Relaxed crystal structures

Sc2TeS2 (Immm), relaxed in HSEsol:
{"group": "Immm", "cell": {"a": 3.872, "b": 5.043, "c": 12.497}, "sites": [["Sc", "4i", 0, 0, 0.1699], ["Te", "2b", 0, 0.5, 0.5], ["S", "4j", 0.5, 0, 0.3028]]}

Sc17GaTe9S18 (Imm2), relaxed in HSEsol:
{"group": "Imm2", "cell": {"a": 11.582, "b": 15.125, "c": 12.468}, "sites": [["Ga", "2a", 0, 0, 0.1717], ["Sc", "4c", 0.3321, 0, 0.1705], ["Sc", "4d", 0, 0.3329, 0.1695], ["Sc", "8e", 0.3333, 0.3331, 0.1711], ["Sc", "2a", 0, 0, 0.8293], ["Sc", "4c", 0.3331, 0, 0.8325], ["Sc", "4d", 0, 0.3335, 0.83], ["Sc", "8e", 0.3345, 0.3326, 0.83], ["Te", "4c", 0.1616, 0, 0.004], ["Te", "2b", 0, 0.5, 0.5016], ["Te", "8e", 0.1676, 0.3416, -0.0003], ["Te", "4d", 0, 0.1716, 0.5013], ["S", "4c", 0.1557, 0, 0.2979], ["S", "2b", 0, 0.5, 0.8019], ["S", "8e", 0.1663, 0.3334, 0.3042], ["S", "4d", 0, 0.1672, 0.8046], ["S", "4c", 0.1671, 0, 0.6983], ["S", "2b", 0, 0.5, 0.1997], ["S", "8e", 0.1674, 0.3335, 0.6971], ["S", "4d", 0, 0.1662, 0.1953]]}

Sc17InTe9S18 (Imm2), relaxed in HSEsol:
{"group": "Imm2", "cell": {"a": 11.627, "b": 15.154, "c": 12.525}, "sites": [["In", "2a", 0, 0, 0.166], ["Sc", "4c", 0.3337, 0, 0.1713], ["Sc", "4d", 0, 0.3336, 0.1701], ["Sc", "8e", 0.3334, 0.3332, 0.1706], ["Sc", "2a", 0, 0, 0.8278], ["Sc", "4c", 0.3346, 0, 0.8293], ["Sc", "4d", 0, 0.3331, 0.8304], ["Sc", "8e", 0.3327, 0.3325, 0.8319], ["Te", "4c", 0.1679, 0, -0.0014], ["Te", "2b", 0, 0.5, 0.5003], ["Te", "8e", 0.1665, 0.3346, 0.0005], ["Te", "4d", 0, 0.1689, 0.5013], ["S", "4c", 0.1665, 0, 0.3045], ["S", "2b", 0, 0.5, 0.803], ["S", "8e", 0.1668, 0.3337, 0.3031], ["S", "4d", 0, 0.1667, 0.8032], ["S", "4c", 0.1671, 0, 0.6971], ["S", "2b", 0, 0.5, 0.1965], ["S", "8e", 0.1669, 0.3333, 0.6982], ["S", "4d", 0, 0.1692, 0.2002]]}

Sc24GeTe11S24 (Pmmm), relaxed in HSEsol:
{"group": "Pmmm", "cell": {"a": 11.597, "b": 10.085, "c": 12.441}, "sites": [["Ge", "1a", 0, 0, 0], ["Te", "2i", 0.3326, 0, 0], ["Te", "1e", 0, 0.5, 0], ["Te", "2k", 0.3332, 0.5, 0], ["Te", "4z", 0.1673, 0.2547, 0.5], ["Te", "2p", 0.5, 0.2548, 0.5], ["Sc", "4w", 0.1644, 0, 0.1695], ["Sc", "2s", 0.5, 0, 0.1691], ["Sc", "4x", 0.1664, 0.5, 0.17], ["Sc", "2t", 0.5, 0.5, 0.1702], ["Sc", "4u", 0, 0.2494, 0.3302], ["Sc", "8A", 0.3332, 0.249, 0.3288], ["S", "2q", 0, 0, 0.3072], ["S", "4w", 0.3336, 0, 0.3038], ["S", "2r", 0, 0.5, 0.3034], ["S", "4x", 0.3326, 0.5, 0.3029], ["S", "8A", 0.1647, 0.2495, 0.194], ["S", "4v", 0.5, 0.2501, 0.1959]]}

PtSc24Te12S23 (Pmm2), relaxed in HSEsol:
{"group": "Pmm2", "cell": {"a": 11.593, "b": 10.115, "c": 12.358}, "sites": [["Pt", "1a", 0, 0, 0.3524], ["Te", "1a", 0, 0, 0.0082], ["Te", "2e", 0.3293, 0, 0.006], ["Te", "1b", 0, 0.5, -0.002], ["Te", "2f", 0.3342, 0.5, -0.0025], ["Te", "4i", 0.1632, 0.2099, 0.496], ["Te", "2h", 0.5, 0.2655, 0.4997], ["Sc", "2e", 0.1577, 0, 0.1893], ["Sc", "1c", 0.5, 0, 0.17], ["Sc", "2f", 0.1682, 0.5, 0.1681], ["Sc", "1d", 0.5, 0.5, 0.1702], ["Sc", "2e", 0.167, 0, 0.8356], ["Sc", "1c", 0.5, 0, 0.8375], ["Sc", "2f", 0.1662, 0.5, 0.8262], ["Sc", "1d", 0.5, 0.5, 0.8253], ["Sc", "2g", 0, 0.2555, 0.3224], ["Sc", "4i", 0.3338, 0.2497, 0.3288], ["Sc", "2g", 0, 0.2479, 0.6699], ["Sc", "4i", 0.3327, 0.2479, 0.6694], ["S", "2e", 0.3379, 0, 0.3081], ["S", "1b", 0, 0.5, 0.304], ["S", "2f", 0.332, 0.5, 0.3048], ["S", "1a", 0, 0, 0.7029], ["S", "2e", 0.3346, 0, 0.7007], ["S", "1b", 0, 0.5, 0.6891], ["S", "2f", 0.3311, 0.5, 0.6909], ["S", "4i", 0.1685, 0.2507, 0.1929], ["S", "2h", 0.5, 0.2508, 0.1949], ["S", "4i", 0.1665, 0.2505, 0.8034], ["S", "2h", 0.5, 0.2506, 0.8031]]}

Sc23TaTe12S24 (Pmm2), relaxed in HSEsol:
{"group": "Pmm2", "cell": {"a": 11.566, "b": 10.096, "c": 12.414}, "sites": [["Ta", "1a", 0, 0, 0.183], ["Sc", "2e", 0.3337, 0, 0.1709], ["Sc", "1b", 0, 0.5, 0.17], ["Sc", "2f", 0.3328, 0.5, 0.1699], ["Sc", "1a", 0, 0, 0.8297], ["Sc", "2e", 0.332, 0, 0.832], ["Sc", "1b", 0, 0.5, 0.8285], ["Sc", "2f", 0.3335, 0.5, 0.8289], ["Sc", "4i", 0.1637, 0.2503, 0.3267], ["Sc", "2h", 0.5, 0.2505, 0.3299], ["Sc", "4i", 0.1671, 0.2501, 0.6707], ["Sc", "2h", 0.5, 0.2494, 0.6701], ["Te", "2e", 0.1611, 0, 0.006], ["Te", "1c", 0.5, 0, 0.0015], ["Te", "2f", 0.1666, 0.5, -0.0008], ["Te", "1d", 0.5, 0.5, -0.0004], ["Te", "2g", 0, 0.2454, 0.4995], ["Te", "4i", 0.3324, 0.2505, 0.4992], ["S", "2e", 0.1642, 0, 0.3074], ["S", "1c", 0.5, 0, 0.3048], ["S", "2f", 0.1666, 0.5, 0.3042], ["S", "1d", 0.5, 0.5, 0.3036], ["S", "2e", 0.1671, 0, 0.6972], ["S", "1c", 0.5, 0, 0.6988], ["S", "2f", 0.1668, 0.5, 0.6944], ["S", "1d", 0.5, 0.5, 0.6948], ["S", "2g", 0, 0.2486, 0.1908], ["S", "4i", 0.3329, 0.2494, 0.1951], ["S", "2g", 0, 0.25, 0.8045], ["S", "4i", 0.3333, 0.2497, 0.8051]]}

AgSc23Te12S24 (Pmm2), relaxed in HSEsol:
{"group": "Pmm2", "cell": {"a": 11.476, "b": 10.138, "c": 12.567}, "sites": [["Ag", "1a", 0, 0, 0.1654], ["Sc", "2e", 0.3277, 0, 0.1744], ["Sc", "1b", 0, 0.5, 0.1763], ["Sc", "2f", 0.333, 0.5, 0.1718], ["Sc", "1a", 0, 0, 0.8268], ["Sc", "2e", 0.3349, 0, 0.8258], ["Sc", "1b", 0, 0.5, 0.83], ["Sc", "2f", 0.3329, 0.5, 0.8303], ["Sc", "4i", 0.1645, 0.2499, 0.3272], ["Sc", "2h", 0.5, 0.2491, 0.3279], ["Sc", "4i", 0.1666, 0.2507, 0.6697], ["Sc", "2h", 0.5, 0.2513, 0.6695], ["Te", "2e", 0.1622, 0, 0.0022], ["Te", "1c", 0.5, 0, -0.0014], ["Te", "2f", 0.1667, 0.5, 0.0001], ["Te", "1d", 0.5, 0.5, 0], ["Te", "2g", 0, 0.2564, 0.5009], ["Te", "4i", 0.3336, 0.2471, 0.4996], ["S", "2e", 0.1691, 0, 0.309], ["S", "1c", 0.5, 0, 0.3027], ["S", "2f", 0.1715, 0.5, 0.3072], ["S", "1d", 0.5, 0.5, 0.3047], ["S", "2e", 0.1673, 0, 0.6952], ["S", "1c", 0.5, 0, 0.6941], ["S", "2f", 0.1671, 0.5, 0.6968], ["S", "1d", 0.5, 0.5, 0.6965], ["S", "2g", 0, 0.2591, 0.1993], ["S", "4i", 0.3334, 0.25, 0.1951], ["S", "2g", 0, 0.25, 0.8029], ["S", "4i", 0.3335, 0.2496, 0.8032]]}

Sc24PoTe12S23 (Pmm2), relaxed in HSEsol:
{"group": "Pmm2", "cell": {"a": 11.622, "b": 10.172, "c": 12.48}, "sites": [["Po", "1a", 0, 0, 0.3521], ["Te", "1a", 0, 0, 0.003], ["Te", "2e", 0.3339, 0, -0.0006], ["Te", "1b", 0, 0.5, -0.0009], ["Te", "2f", 0.3349, 0.5, -0.0016], ["Te", "4i", 0.1685, 0.2862, 0.5013], ["Te", "2h", 0.5, 0.2373, 0.5003], ["Sc", "2e", 0.1708, 0, 0.171], ["Sc", "1c", 0.5, 0, 0.171], ["Sc", "2f", 0.171, 0.5, 0.1656], ["Sc", "1d", 0.5, 0.5, 0.1699], ["Sc", "2e", 0.1655, 0, 0.8296], ["Sc", "1c", 0.5, 0, 0.828], ["Sc", "2f", 0.1667, 0.5, 0.8299], ["Sc", "1d", 0.5, 0.5, 0.8279], ["Sc", "2g", 0, 0.2681, 0.3305], ["Sc", "4i", 0.3334, 0.2509, 0.3302], ["Sc", "2g", 0, 0.2517, 0.6693], ["Sc", "4i", 0.3328, 0.2504, 0.6701], ["S", "2e", 0.3342, 0, 0.3049], ["S", "1b", 0, 0.5, 0.2932], ["S", "2f", 0.3347, 0.5, 0.3015], ["S", "1a", 0, 0, 0.6937], ["S", "2e", 0.3314, 0, 0.6964], ["S", "1b", 0, 0.5, 0.6996], ["S", "2f", 0.3341, 0.5, 0.6979], ["S", "4i", 0.1672, 0.2506, 0.1973], ["S", "2h", 0.5, 0.2498, 0.1972], ["S", "4i", 0.1661, 0.2496, 0.8028], ["S", "2h", 0.5, 0.2496, 0.8026]]}

Sc23SbTe12S24 (Pmm2), relaxed in HSEsol:
{"group": "Pmm2", "cell": {"a": 11.648, "b": 10.105, "c": 12.547}, "sites": [["Sb", "1a", 0, 0, 0.1653], ["Sc", "2e", 0.3354, 0, 0.1688], ["Sc", "1b", 0, 0.5, 0.17], ["Sc", "2f", 0.3337, 0.5, 0.1699], ["Sc", "1a", 0, 0, 0.8286], ["Sc", "2e", 0.3357, 0, 0.8259], ["Sc", "1b", 0, 0.5, 0.831], ["Sc", "2f", 0.3333, 0.5, 0.8306], ["Sc", "4i", 0.1688, 0.2518, 0.3332], ["Sc", "2h", 0.5, 0.2503, 0.3301], ["Sc", "4i", 0.1664, 0.2503, 0.6703], ["Sc", "2h", 0.5, 0.2512, 0.6704], ["Te", "2e", 0.1719, 0, -0.0048], ["Te", "1c", 0.5, 0, -0.002], ["Te", "2f", 0.1669, 0.5, 0.0003], ["Te", "1d", 0.5, 0.5, 0], ["Te", "2g", 0, 0.2523, 0.5014], ["Te", "4i", 0.3343, 0.2526, 0.5011], ["S", "2e", 0.1702, 0, 0.305], ["S", "1c", 0.5, 0, 0.3027], ["S", "2f", 0.1679, 0.5, 0.3026], ["S", "1d", 0.5, 0.5, 0.3022], ["S", "2e", 0.1667, 0, 0.6963], ["S", "1c", 0.5, 0, 0.6931], ["S", "2f", 0.1666, 0.5, 0.6988], ["S", "1d", 0.5, 0.5, 0.6983], ["S", "2g", 0, 0.2552, 0.2048], ["S", "4i", 0.3335, 0.2501, 0.1984], ["S", "2g", 0, 0.25, 0.8026], ["S", "4i", 0.3335, 0.2502, 0.8021]]}

PdSc24Te11S24 (Pmmm), relaxed in HSEsol:
{"group": "Pmmm", "cell": {"a": 11.567, "b": 10.094, "c": 12.41}, "sites": [["Pd", "1a", 0, 0, 0], ["Te", "2i", 0.3318, 0, 0], ["Te", "1e", 0, 0.5, 0], ["Te", "2k", 0.3338, 0.5, 0], ["Te", "4z", 0.1662, 0.2459, 0.5], ["Te", "2p", 0.5, 0.2364, 0.5], ["Sc", "4w", 0.1636, 0, 0.1655], ["Sc", "2s", 0.5, 0, 0.1708], ["Sc", "4x", 0.1665, 0.5, 0.1702], ["Sc", "2t", 0.5, 0.5, 0.171], ["Sc", "4u", 0, 0.25, 0.3283], ["Sc", "8A", 0.3326, 0.2494, 0.329], ["S", "2q", 0, 0, 0.3002], ["S", "4w", 0.3302, 0, 0.3007], ["S", "2r", 0, 0.5, 0.3049], ["S", "4x", 0.3332, 0.5, 0.3053], ["S", "8A", 0.1659, 0.2501, 0.1937], ["S", "4v", 0.5, 0.2499, 0.1955]]}

Sc16PoTe8S15 (Cmm2), relaxed in HSEsol:
{"group": "Cmm2", "cell": {"a": 15.484, "b": 10.217, "c": 12.454}, "sites": [["Po", "2a", 0, 0, 0.3541], ["Te", "2a", 0, 0, 0.0027], ["Te", "2b", 0, 0.5, -0.0013], ["Te", "4d", 0.2483, 0, -0.0016], ["Te", "8f", 0.1266, 0.2874, 0.5015], ["Sc", "4d", 0.1269, 0, 0.1718], ["Sc", "4d", 0.3721, 0, 0.166], ["Sc", "4d", 0.1233, 0, 0.8279], ["Sc", "4d", 0.3746, 0, 0.8291], ["Sc", "4e", 0, 0.268, 0.3301], ["Sc", "4c", 0.25, 0.25, 0.3302], ["Sc", "4e", 0, 0.2523, 0.6695], ["Sc", "4c", 0.25, 0.25, 0.6707], ["S", "2b", 0, 0.5, 0.2944], ["S", "4d", 0.2502, 0, 0.3035], ["S", "2a", 0, 0, 0.6913], ["S", "2b", 0, 0.5, 0.6991], ["S", "4d", 0.2481, 0, 0.6976], ["S", "8f", 0.1253, 0.2507, 0.1968], ["S", "8f", 0.1244, 0.2499, 0.8034]]}

Sc16PoTe8S15 (Cmm2), relaxed in HSE06:
{"group": "Cmm2", "cell": {"a": 15.642, "b": 10.305, "c": 12.615}, "sites": [["Po", "2a", 0, 0, 0.3504], ["Te", "2a", 0, 0, 0.0027], ["Te", "2b", 0, 0.5, -0.0013], ["Te", "4d", 0.2486, 0, -0.0016], ["Te", "8f", 0.1266, 0.2825, 0.5017], ["Sc", "4d", 0.1272, 0, 0.1708], ["Sc", "4d", 0.372, 0, 0.1657], ["Sc", "4d", 0.1234, 0, 0.8286], ["Sc", "4d", 0.3748, 0, 0.8294], ["Sc", "4e", 0, 0.2685, 0.3309], ["Sc", "4c", 0.25, 0.25, 0.3302], ["Sc", "4e", 0, 0.252, 0.6695], ["Sc", "4c", 0.25, 0.25, 0.6708], ["S", "2b", 0, 0.5, 0.293], ["S", "4d", 0.2502, 0, 0.3016], ["S", "2a", 0, 0, 0.694], ["S", "2b", 0, 0.5, 0.7005], ["S", "4d", 0.2482, 0, 0.6996], ["S", "8f", 0.1252, 0.2509, 0.1985], ["S", "8f", 0.1244, 0.2499, 0.8019]]}

Sc24GeTe12S23 (Pmm2), relaxed in HSEsol:
{"group": "Pmm2", "cell": {"a": 11.612, "b": 10.133, "c": 12.441}, "sites": [["Ge", "1a", 0, 0, 0.3349], ["Te", "1a", 0, 0, 0.0036], ["Te", "2e", 0.3341, 0, 0.0003], ["Te", "1b", 0, 0.5, -0.0015], ["Te", "2f", 0.3343, 0.5, -0.0018], ["Te", "4i", 0.1659, 0.2367, 0.499], ["Te", "2h", 0.5, 0.2556, 0.4997], ["Sc", "2e", 0.1696, 0, 0.1707], ["Sc", "1c", 0.5, 0, 0.1714], ["Sc", "2f", 0.1681, 0.5, 0.1681], ["Sc", "1d", 0.5, 0.5, 0.1697], ["Sc", "2e", 0.1667, 0, 0.8315], ["Sc", "1c", 0.5, 0, 0.8289], ["Sc", "2f", 0.1665, 0.5, 0.8284], ["Sc", "1d", 0.5, 0.5, 0.8274], ["Sc", "2g", 0, 0.2596, 0.3273], ["Sc", "4i", 0.3335, 0.2505, 0.3286], ["Sc", "2g", 0, 0.2495, 0.6706], ["Sc", "4i", 0.3331, 0.2497, 0.6695], ["S", "2e", 0.3346, 0, 0.3052], ["S", "1b", 0, 0.5, 0.2994], ["S", "2f", 0.3334, 0.5, 0.3035], ["S", "1a", 0, 0, 0.6989], ["S", "2e", 0.3327, 0, 0.6973], ["S", "1b", 0, 0.5, 0.694], ["S", "2f", 0.3325, 0.5, 0.6945], ["S", "4i", 0.1686, 0.2501, 0.1947], ["S", "2h", 0.5, 0.2502, 0.1953], ["S", "4i", 0.1667, 0.2501, 0.8035], ["S", "2h", 0.5, 0.25, 0.8026]]}

Sc23RhTe12S24 (Pmm2), relaxed in HSEsol:
{"group": "Pmm2", "cell": {"a": 11.56, "b": 10.054, "c": 12.455}, "sites": [["Rh", "1a", 0, 0, 0.17], ["Sc", "2e", 0.3288, 0, 0.1711], ["Sc", "1b", 0, 0.5, 0.163], ["Sc", "2f", 0.3328, 0.5, 0.17], ["Sc", "1a", 0, 0, 0.8306], ["Sc", "2e", 0.3322, 0, 0.8352], ["Sc", "1b", 0, 0.5, 0.828], ["Sc", "2f", 0.3344, 0.5, 0.8284], ["Sc", "4i", 0.1637, 0.2488, 0.328], ["Sc", "2h", 0.5, 0.2493, 0.3295], ["Sc", "4i", 0.1669, 0.2498, 0.6701], ["Sc", "2h", 0.5, 0.2486, 0.6693], ["Te", "2e", 0.1558, 0, 0.009], ["Te", "1c", 0.5, 0, 0.0023], ["Te", "2f", 0.1679, 0.5, -0.0024], ["Te", "1d", 0.5, 0.5, 0], ["Te", "2g", 0, 0.257, 0.5003], ["Te", "4i", 0.3324, 0.2412, 0.499], ["S", "2e", 0.154, 0, 0.299], ["S", "1c", 0.5, 0, 0.3018], ["S", "2f", 0.1627, 0.5, 0.3001], ["S", "1d", 0.5, 0.5, 0.304], ["S", "2e", 0.168, 0, 0.6994], ["S", "1c", 0.5, 0, 0.702], ["S", "2f", 0.1678, 0.5, 0.6949], ["S", "1d", 0.5, 0.5, 0.6933], ["S", "2g", 0, 0.2396, 0.1921], ["S", "4i", 0.3325, 0.2498, 0.1963], ["S", "2g", 0, 0.2504, 0.8034], ["S", "4i", 0.3336, 0.2497, 0.8044]]}

Sc24GeTe11S24 (Pmmm), relaxed in LAK:
{"group": "Pmmm", "cell": {"a": 11.875, "b": 10.236, "c": 12.79}, "sites": [["Ge", "1a", 0, 0, 0], ["Te", "2i", 0.3324, 0, 0], ["Te", "1e", 0, 0.5, 0], ["Te", "2k", 0.3332, 0.5, 0], ["Te", "4z", 0.1673, 0.2529, 0.5], ["Te", "2p", 0.5, 0.2526, 0.5], ["Sc", "4w", 0.1642, 0, 0.1691], ["Sc", "2s", 0.5, 0, 0.1687], ["Sc", "4x", 0.1664, 0.5, 0.1698], ["Sc", "2t", 0.5, 0.5, 0.1699], ["Sc", "4u", 0, 0.2494, 0.3306], ["Sc", "8A", 0.3332, 0.2489, 0.3292], ["S", "2q", 0, 0, 0.3038], ["S", "4w", 0.3337, 0, 0.3004], ["S", "2r", 0, 0.5, 0.3004], ["S", "4x", 0.3325, 0.5, 0.2998], ["S", "8A", 0.1647, 0.2494, 0.1973], ["S", "4v", 0.5, 0.2502, 0.1992]]}
